Relaxed surfaces of CsRbHf4Sc4N10 (P2/m)

Miller indices refer to the conventional cell with roughly a = 5.6 Å, b = 3.2 Å, c = 14.8 Å, beta = 97.3°. A slab's termination, or an adsorbate's site, needn't be the most stable one. Unless it was free, the lattice is the bulk crystal's, which may come from another functional.

A (001) slab (2 Cs, 8 Hf, 20 N, 2 Rb and 8 Sc atoms), relaxed in r2SCAN:
40
Lattice="6.4937 0 0 3.2411 5.627 0 0 0 31.0874" pbc="T T F"
Cs 6.476 0.015 8.274
Rb 6.47 3.765 8.375
N 3.227 1.891 10.529
N 6.474 1.899 10.506
N 4.854 4.7 10.506
N 8.088 4.701 10.506
Hf 1.615 0.959 11.438
Hf 4.839 0.959 11.438
Hf 3.224 3.753 11.438
Hf 6.471 3.766 11.532
N 3.229 0.01 12.897
N 6.476 0.016 12.904
N 4.854 2.832 12.897
N 8.092 2.832 12.897
Sc 3.227 1.891 14.157
Sc 6.474 1.882 14.168
Sc 4.84 4.709 14.168
Sc 8.103 4.709 14.168
N 1.605 0.954 15.456
N 4.852 0.954 15.456
N 3.226 3.767 15.456
N 6.473 3.767 15.456
Sc 3.23 0.025 16.744
Sc 4.843 2.825 16.744
Sc 8.105 2.825 16.744
Sc 6.477 0.016 16.755
N 3.228 1.891 18.008
N 6.475 1.897 18.015
N 4.853 4.702 18.015
N 8.091 4.702 18.015
Hf 6.475 3.768 19.38
Hf 1.596 0.948 19.474
Hf 4.865 0.948 19.474
Hf 3.228 3.781 19.474
N 3.231 0.008 20.405
N 6.477 0.016 20.383
N 4.858 2.834 20.406
N 8.091 2.834 20.405
Rb 6.476 3.769 22.537
Cs 3.228 1.892 22.638

A (112) slab (4 Cs, 16 Hf, 40 N, 4 Rb and 16 Sc atoms), relaxed in r2SCAN with the first 32 atoms held:
80
Lattice="6.4937 0 0 1.6166 16.1093 0 0 0 26.6543" pbc="T T F"
Sc 3.243 7.069 11.418
Sc 6.491 7.069 11.419
N 1.617 5.523 11.753
N 4.869 5.522 11.756
Hf 3.243 3.835 12.029
Hf 6.485 3.841 12.028
N 6.491 13.527 12.249
N 3.248 13.542 12.259
Cs 0 0 12.373
Rb 3.247 0 12.373
N 1.619 2.582 12.496
N 4.862 2.567 12.487
Hf 1.625 12.269 12.718
Hf 4.868 12.274 12.717
N 3.242 10.587 12.99
N 6.494 10.586 12.992
Sc 1.62 9.04 13.327
Sc 4.867 9.041 13.327
N 3.242 7.481 13.657
N 6.489 7.481 13.657
Sc 1.617 5.921 13.987
Sc 4.864 5.921 13.988
N 3.242 4.374 14.325
N 6.484 4.375 14.322
Hf 1.616 2.687 14.597
Hf 4.859 2.693 14.597
N 1.622 12.394 14.827
N 4.865 12.379 14.818
Rb 3.237 14.961 14.942
Cs 6.484 14.961 14.942
N 3.236 1.42 15.056
N 6.487 1.435 15.065
Cs 3.426 14.981 7.061
Sc 1.625 11.119 8.505
N 3.11 9.671 8.732
N 6.628 9.672 8.735
N 1.666 13.388 8.814
Sc 4.87 8.405 8.942
Sc 1.622 8.173 9.01
N 3.245 6.638 9.281
N 6.485 6.638 9.281
Rb 4.711 1.484 9.412
Hf 4.865 5.162 9.644
N 4.856 14.519 9.613
Hf 1.614 5.069 9.659
N 3.261 3.827 9.915
N 6.46 3.819 9.914
Hf 6.401 13.295 10.137
Hf 3.345 13.271 10.189
N 4.876 11.791 10.534
N 1.625 11.53 10.615
Sc 3.258 10.165 10.819
Sc 6.48 10.173 10.817
N 4.867 8.603 11.103
N 1.622 8.529 11.183
Hf 3.244 11.2 15.293
Hf 6.491 11.193 15.289
N 1.619 9.415 15.628
N 4.866 9.512 15.561
Sc 3.197 7.824 15.884
Sc 6.535 7.821 15.885
N 1.618 6.312 16.047
N 4.865 6.376 16.324
Sc 3.2 4.721 16.425
Sc 6.523 4.709 16.427
N 1.618 3.333 16.786
N 4.859 3.354 16.77
Hf 6.49 1.529 17.148
Hf 3.235 1.576 17.11
N 3.171 11.202 17.406
N 6.562 11.202 17.402
N 1.636 0.421 17.649
Hf 4.867 10.006 17.607
N 4.842 0.464 17.701
Hf 1.619 9.799 17.674
Rb 1.633 13.604 17.877
N 3.386 8.407 18.013
N 6.346 8.407 18.015
Sc 4.865 7.127 18.306
Cs 4.868 14.867 19.348

A (10-3) slab (3 Cs, 12 Hf, 30 N, 3 Rb and 12 Sc atoms), relaxed in r2SCAN with the first 24 atoms held:
60
Lattice="3.2497 0 0 0 20.9906 0 0 0 28.0446" pbc="T T F"
Hf 0 13.292 11.952
N 1.625 14.628 11.976
N 0 0.33 12.129
Hf 1.625 1.681 12.169
N 0 3.348 12.528
Sc 1.625 4.912 12.779
N 0 6.484 13.042
Cs 0 16.979 13.042
Sc 1.625 8.056 13.305
N 0 9.62 13.556
Hf 1.625 11.287 13.915
N 0 12.638 13.955
N 1.625 19.331 14.108
Hf 0 20.666 14.132
N 1.625 1.347 14.494
Sc 0 2.907 14.749
N 1.625 4.478 15.012
Rb 1.625 14.974 15.012
Sc 0 6.05 15.275
N 1.625 7.61 15.529
Hf 0 9.281 15.891
N 1.625 10.616 15.915
N 0 17.309 16.068
Hf 1.625 18.66 16.108
Cs 0 1.638 7.643
N 0 4.402 8.243
Hf 1.625 5.729 8.485
N 0 7.275 8.69
Sc 1.625 8.915 8.984
N 0 10.339 9.21
Sc 1.625 12.03 9.489
N 0 13.439 9.686
Hf 1.625 15.29 10.012
N 0 16.53 10.014
N 1.625 2.368 10.136
Hf 0 3.664 10.24
N 1.625 5.359 10.552
Rb 1.625 19.083 10.607
Sc 0 6.966 10.882
N 1.625 8.444 11.11
Sc 0 10.086 11.379
N 1.625 11.573 11.611
N 0 20.372 16.446
Sc 1.625 0.874 16.674
N 0 2.513 16.944
Sc 1.625 3.995 17.172
N 0 5.6 17.503
Cs 0 12.821 17.646
Hf 1.625 7.293 17.811
N 0 8.595 17.93
N 1.625 15.421 18.029
Hf 0 16.661 18.022
N 1.625 18.508 18.361
Sc 0 19.922 18.566
N 1.625 0.616 18.843
Sc 0 2.047 19.069
N 1.625 3.679 19.363
Hf 0 5.232 19.571
N 1.625 6.552 19.811
Rb 1.625 9.231 20.285

A (10-2) slab (6 Cs, 24 Hf, 60 N, 6 Rb and 24 Sc atoms), relaxed in r2SCAN:
120
Lattice="6.4995 0 0 0 17.4303 0 0 0 30.6115" pbc="T T F"
Cs 6.379 15.29 7.482
Rb 5.116 1.955 8.047
N 3.251 9.776 8.335
N 0.01 7.062 8.457
Sc 1.785 8.439 8.482
Sc 4.729 8.461 8.482
N 3.26 6.948 8.564
N 0.01 4.108 8.723
N 3.309 4.078 8.698
Hf 1.663 5.35 8.701
Hf 4.907 5.418 8.728
Cs 2.637 0.016 9.64
N 1.576 14.675 9.792
N 4.856 14.652 9.758
Hf 3.213 13.544 10.272
Sc 3.249 10.364 10.359
Hf 6.472 13.503 10.391
N 1.576 11.791 10.51
N 4.916 11.781 10.52
N 1.616 8.65 10.619
N 4.905 8.654 10.616
Sc 6.497 10.367 10.696
Hf 0.029 3.721 10.838
Hf 3.27 3.726 10.834
N 1.652 5.497 10.763
N 4.894 5.52 10.785
Sc 3.262 7.136 10.845
Sc 0.018 7.186 10.79
N 4.892 2.465 11.029
N 1.648 2.487 11.08
Rb 4.906 16.166 12.337
N 3.236 13.461 12.363
N 6.488 13.462 12.442
Hf 1.64 12.136 12.705
Hf 4.836 12.143 12.706
Rb 1.598 16.033 12.665
N 0.006 10.367 12.79
N 3.253 10.377 12.806
Sc 1.657 8.843 12.917
Sc 4.859 8.845 12.917
N 0.018 7.182 12.974
N 3.261 7.2 12.976
Hf 4.885 2.24 13.142
N 0.012 4.023 13.112
N 3.274 4.023 13.108
Sc 1.634 5.581 13.084
Sc 4.901 5.58 13.08
Hf 1.635 2.247 13.16
N 0.011 0.991 13.434
N 3.258 0.974 13.419
N 1.625 11.9 14.813
N 4.879 11.899 14.819
N 1.634 8.865 15.137
N 4.889 8.861 15.128
Hf 0.004 10.639 15.099
Hf 3.249 10.634 15.09
Sc 0.016 7.323 15.226
Sc 3.263 7.319 15.24
N 1.641 5.696 15.301
N 4.89 5.7 15.31
Cs 0.01 14.389 15.335
Cs 3.26 14.437 15.276
Sc 0.013 4.077 15.372
Sc 3.266 4.072 15.385
Hf 3.254 0.757 15.512
Hf 6.499 0.762 15.522
N 1.639 2.535 15.483
N 4.884 2.531 15.475
N 1.63 16.927 15.792
N 4.875 16.926 15.799
N 0.009 10.422 17.192
N 3.261 10.405 17.178
Sc 1.652 5.816 17.532
Sc 4.883 5.815 17.527
N 0.024 7.373 17.504
N 3.262 7.373 17.5
Hf 4.885 9.149 17.451
Hf 1.635 9.156 17.469
N 0.011 4.196 17.635
N 3.268 4.213 17.638
Sc 1.61 2.55 17.695
Sc 4.906 2.553 17.695
N 0.003 1.019 17.805
N 3.255 1.029 17.822
Rb 4.847 12.793 17.946
Hf 1.587 16.683 17.906
Hf 4.89 16.69 17.906
N 3.238 15.364 18.169
N 6.486 15.365 18.248
Rb 1.657 12.66 18.275
N 4.897 8.909 19.531
N 1.642 8.931 19.582
Sc 3.267 4.21 19.821
Sc 0.012 4.26 19.766
N 1.644 5.876 19.826
N 4.902 5.899 19.849
Hf 0.02 7.67 19.778
Hf 3.279 7.675 19.773
Sc 3.248 1.029 19.915
N 1.655 2.742 19.995
N 4.866 2.745 19.992
N 1.666 17.045 20.091
N 4.825 17.036 20.101
Hf 3.222 15.323 20.22
Sc 6.498 1.032 20.252
Hf 6.463 15.282 20.34
N 4.825 14.151 20.819
N 1.606 14.175 20.853
Cs 5.887 11.38 20.971
Hf 1.657 5.978 21.884
Hf 4.913 6.046 21.91
N 0.059 7.318 21.913
N 3.26 7.288 21.889
N 0.01 4.447 22.047
Sc 1.479 2.935 22.129
Sc 5.035 2.956 22.13
N 3.259 4.334 22.155
N 0.001 1.62 22.276
Rb 1.867 9.441 22.564
Cs 3.129 13.536 23.129

A (112) slab (4 Cs, 16 Hf, 40 N, 4 Rb and 16 Sc atoms), relaxed in r2SCAN with the first 28 atoms held:
80
Lattice="6.4937 0 0 1.6166 16.1093 0 0 0 26.6542" pbc="T T F"
Hf 3.252 13.417 11.448
Hf 6.494 13.422 11.447
N 1.626 11.734 11.723
N 4.868 11.735 11.72
Sc 3.246 10.188 12.057
Sc 6.493 10.188 12.058
N 1.621 8.629 12.387
N 4.868 8.629 12.387
Sc 3.243 7.069 12.717
Sc 6.491 7.069 12.718
N 1.617 5.523 13.052
N 4.869 5.522 13.055
Hf 3.243 3.835 13.327
Hf 6.485 3.841 13.327
N 6.491 13.527 13.548
N 3.248 13.542 13.558
Cs 0 0 13.672
Rb 3.247 0 13.672
N 1.619 2.582 13.795
N 4.862 2.567 13.786
Hf 1.625 12.269 14.017
Hf 4.868 12.274 14.016
N 3.242 10.587 14.288
N 6.494 10.586 14.291
Sc 1.62 9.04 14.626
Sc 4.867 9.041 14.626
N 3.242 7.481 14.956
N 6.489 7.481 14.956
Rb 6.476 0.57 6.372
Cs 3.291 3.083 7.391
N 3.219 15.367 8.119
N 6.524 15.515 8.279
Hf 6.508 5.977 8.356
N 1.478 4.802 8.649
N 5.015 4.842 8.634
Hf 4.884 14.445 8.837
Hf 1.611 14.371 8.885
N 3.244 12.658 9.314
N 6.494 12.687 9.263
Sc 1.621 11.286 9.618
Sc 4.871 11.303 9.613
N 3.246 9.683 9.965
N 6.494 9.686 9.977
Cs 1.541 1.348 10.324
N 6.5 6.673 10.346
Sc 1.68 8.228 10.284
Sc 4.811 8.228 10.28
Rb 4.821 1.235 10.664
Hf 1.667 4.974 10.701
Hf 4.83 4.963 10.691
N 3.244 6.72 10.657
N 1.625 14.645 10.943
N 4.87 14.674 10.936
N 3.249 3.736 11.207
N 6.486 3.802 11.281
Sc 1.624 5.892 15.203
Sc 4.858 5.892 15.202
N 3.243 4.471 15.548
N 6.483 4.318 15.696
Hf 1.526 2.613 15.91
Hf 4.935 2.615 15.906
N 6.476 1.358 16.21
N 1.626 12.318 16.169
N 4.871 12.314 16.169
Hf 3.247 11.007 16.389
Hf 6.493 10.998 16.384
Rb 3.322 14.765 16.389
N 3.236 1.427 16.666
N 1.629 9.479 16.765
N 4.86 9.477 16.763
Sc 3.242 7.909 17.039
Sc 6.489 7.837 17.062
Cs 6.608 14.896 17.191
N 1.594 6.432 17.39
N 4.886 6.431 17.393
Sc 3.239 5.006 17.607
Sc 6.481 4.776 17.741
N 1.77 3.475 18.098
N 4.692 3.469 18.106
Hf 3.224 2.225 18.469

A (10-1) slab (2 Cs, 8 Hf, 20 N, 2 Rb and 8 Sc atoms), relaxed in r2SCAN with the first 18 atoms held:
40
Lattice="3.2497 0 0 0 15.1736 0 0 0 29.3837" pbc="T T F"
Hf 1.625 1.646 12.353
Sc 0 6.992 12.738
N 0 0.471 13.02
N 1.625 5.512 13.33
Rb 1.625 13.099 13.33
N 0 10.554 13.639
Sc 0 4.033 13.921
Hf 1.625 9.379 14.306
N 1.625 2.567 14.513
N 0 7.768 14.865
Hf 0 0.951 15.071
Sc 1.625 6.302 15.463
N 1.625 14.971 15.744
N 0 4.821 16.054
Cs 0 12.408 16.054
N 1.625 9.845 16.364
Sc 1.625 3.341 16.646
Hf 0 8.691 17.037
N 0 11.461 8.139
Hf 1.625 10.513 8.828
Cs 0 13.701 9.457
N 0 8.903 9.625
Sc 1.625 7.639 10.184
N 0 6.064 10.786
N 1.625 11.218 10.832
Sc 1.625 4.732 11.304
Hf 0 10.108 11.55
N 0 3.125 11.834
N 1.625 8.43 12.211
N 0 1.915 17.178
N 1.625 7.199 17.535
Hf 1.625 0.266 17.853
Sc 0 5.611 18.075
N 1.625 4.282 18.594
N 0 14.323 18.578
Sc 0 2.724 19.207
N 1.625 1.468 19.764
Rb 1.625 12.013 19.779
Hf 0 15.034 20.589
N 1.625 14.111 21.28

A (10-2) slab (3 Cs, 12 Hf, 30 N, 3 Rb and 12 Sc atoms), relaxed in r2SCAN with the first 20 atoms held:
60
Lattice="3.2497 0 0 0 17.4303 0 0 0 29.248" pbc="T T F"
N 1.625 8.864 12.934
N 1.625 5.848 13.237
Hf 0 7.558 13.212
Sc 0 4.271 13.342
N 1.625 2.681 13.441
Cs 0 11.396 13.441
Sc 0 1.09 13.54
N 1.625 16.943 13.644
Hf 0 15.234 13.669
N 1.625 13.927 13.948
N 0 7.373 15.311
N 0 4.343 15.605
Hf 1.625 6.048 15.577
Sc 1.625 2.763 15.714
N 0 1.172 15.813
Rb 1.625 9.887 15.813
Sc 1.625 17.011 15.912
Hf 1.625 13.726 16.048
N 0 15.431 16.021
N 0 12.401 16.314
Cs 0 14.272 7.584
N 1.625 11.764 8.146
Hf 0 10.549 8.486
N 1.625 8.728 8.611
Sc 0 7.269 8.741
N 1.625 5.6 8.844
Sc 0 4.121 8.944
N 1.625 2.491 9.013
Hf 0 0.906 9.145
N 1.625 16.994 9.164
N 0 10.416 10.555
Hf 1.625 9.101 10.829
Rb 1.625 13.013 10.779
N 0 7.342 10.895
Sc 1.625 5.809 11.011
N 0 4.155 11.111
N 0 0.993 11.233
Sc 1.625 2.632 11.222
Hf 1.625 16.645 11.248
N 0 15.397 11.561
N 1.625 5.841 17.661
Sc 0 1.231 18.028
N 1.625 2.845 18.012
Hf 0 4.611 17.982
N 1.625 17.131 18.136
Sc 0 15.494 18.235
Hf 0 12.198 18.423
N 1.625 13.954 18.351
Cs 0 8.221 18.596
N 1.625 10.902 18.76
Hf 1.625 2.964 20.109
N 0 4.279 20.066
N 0 1.361 20.24
Sc 1.625 17.193 20.304
N 0 15.703 20.404
Sc 1.625 14.076 20.506
N 0 12.614 20.663
Hf 1.625 10.872 20.841
N 0 9.668 21.295
Rb 1.625 7.512 22.017

A (10-3) slab (6 Cs, 24 Hf, 60 N, 6 Rb and 24 Sc atoms), relaxed in r2SCAN:
120
Lattice="6.4995 0 0 0 20.9906 0 0 0 28.1976" pbc="T T F"
Rb 4.875 3.088 7.575
N 4.875 12.765 8.418
Sc 3.401 14.126 8.652
Sc 6.348 14.126 8.652
N 1.625 15.429 8.794
N 4.875 15.577 8.886
Cs 0.006 0.044 9.122
Cs 3.243 0.044 9.122
N 1.625 18.527 9.094
N 4.875 18.535 9.1
N 3.273 4.607 9.17
N 6.476 4.607 9.17
Hf 3.253 17.272 9.164
Hf 6.497 17.272 9.164
Hf 1.625 5.857 9.509
Hf 4.875 5.922 9.568
N 3.251 7.448 9.818
N 6.498 7.448 9.818
Sc 1.625 8.965 10.174
Sc 4.875 8.991 10.162
Sc 4.875 12.037 10.322
N 0.033 10.44 10.452
N 3.217 10.44 10.452
Sc 1.625 11.943 10.716
N 0.025 13.581 10.769
N 3.225 13.581 10.769
N 1.625 2.357 11.014
N 4.875 2.351 10.984
Hf 0.008 3.639 11.07
Hf 3.242 3.639 11.07
Hf 1.625 15.23 11.084
N 0.007 16.633 11.123
N 3.242 16.633 11.123
Hf 4.875 15.317 11.151
N 1.625 5.391 11.53
N 4.875 5.42 11.557
Rb 1.625 19.095 11.911
Rb 4.875 19.126 11.925
Sc 0.007 7.002 12.005
Sc 3.243 7.002 12.005
N 1.625 8.484 12.293
N 4.875 8.516 12.286
Sc 3.282 10.132 12.597
Sc 6.467 10.132 12.597
N 1.625 11.618 12.82
N 4.875 11.604 12.905
N 3.26 0.314 13.024
N 6.489 0.314 13.024
Hf 1.625 1.61 13.008
Hf 4.875 1.624 12.979
Hf 3.261 13.291 13.142
Hf 6.488 13.291 13.142
N 1.625 14.594 13.117
N 4.875 14.605 13.126
N 3.257 3.357 13.369
N 6.492 3.357 13.369
Sc 1.625 4.861 13.709
Sc 4.875 4.856 13.72
N 0 6.484 14.099
N 3.25 6.484 14.099
Cs 0 16.979 14.099
Cs 3.25 16.979 14.099
Sc 1.625 8.112 14.477
Sc 4.875 8.107 14.489
N 0.007 9.611 14.829
N 3.243 9.611 14.829
N 1.625 19.354 15.072
N 4.875 19.365 15.081
Hf 0.011 20.667 15.055
Hf 3.239 20.667 15.055
Hf 1.625 11.344 15.219
Hf 4.875 11.358 15.19
N 0.011 12.654 15.173
N 3.239 12.654 15.173
N 1.625 1.364 15.293
N 4.875 1.35 15.378
Sc 0.032 2.837 15.601
Sc 3.217 2.837 15.601
N 1.625 4.452 15.912
N 4.875 4.484 15.905
Sc 3.256 5.966 16.193
Sc 6.493 5.966 16.193
Rb 1.625 14.832 16.273
Rb 4.875 14.863 16.286
N 1.625 7.548 16.641
N 4.875 7.577 16.667
Hf 1.625 18.642 17.046
Hf 3.258 9.33 17.128
Hf 6.491 9.33 17.128
N 3.257 17.326 17.074
N 6.492 17.326 17.074
Hf 4.875 18.728 17.114
N 1.625 10.617 17.213
N 4.875 10.611 17.183
N 3.275 20.378 17.429
N 6.474 20.378 17.429
Sc 4.875 1.025 17.481
N 3.282 2.528 17.746
N 6.467 2.528 17.746
Sc 1.625 0.931 17.876
Sc 1.625 3.977 18.036
Sc 4.875 4.003 18.024
N 0.001 5.52 18.38
N 3.249 5.52 18.38
Hf 1.625 7.046 18.629
Hf 4.875 7.111 18.689
N 0.023 8.361 19.028
N 3.226 8.361 19.028
Hf 0.003 16.686 19.034
Hf 3.247 16.686 19.034
Cs 3.256 12.924 19.076
Cs 6.493 12.924 19.076
N 1.625 15.423 19.098
N 4.875 15.432 19.104
N 1.625 18.382 19.311
N 4.875 18.53 19.404
Sc 0.152 19.833 19.546
Sc 3.098 19.833 19.546
N 1.625 0.203 19.779
Rb 1.625 9.88 20.622
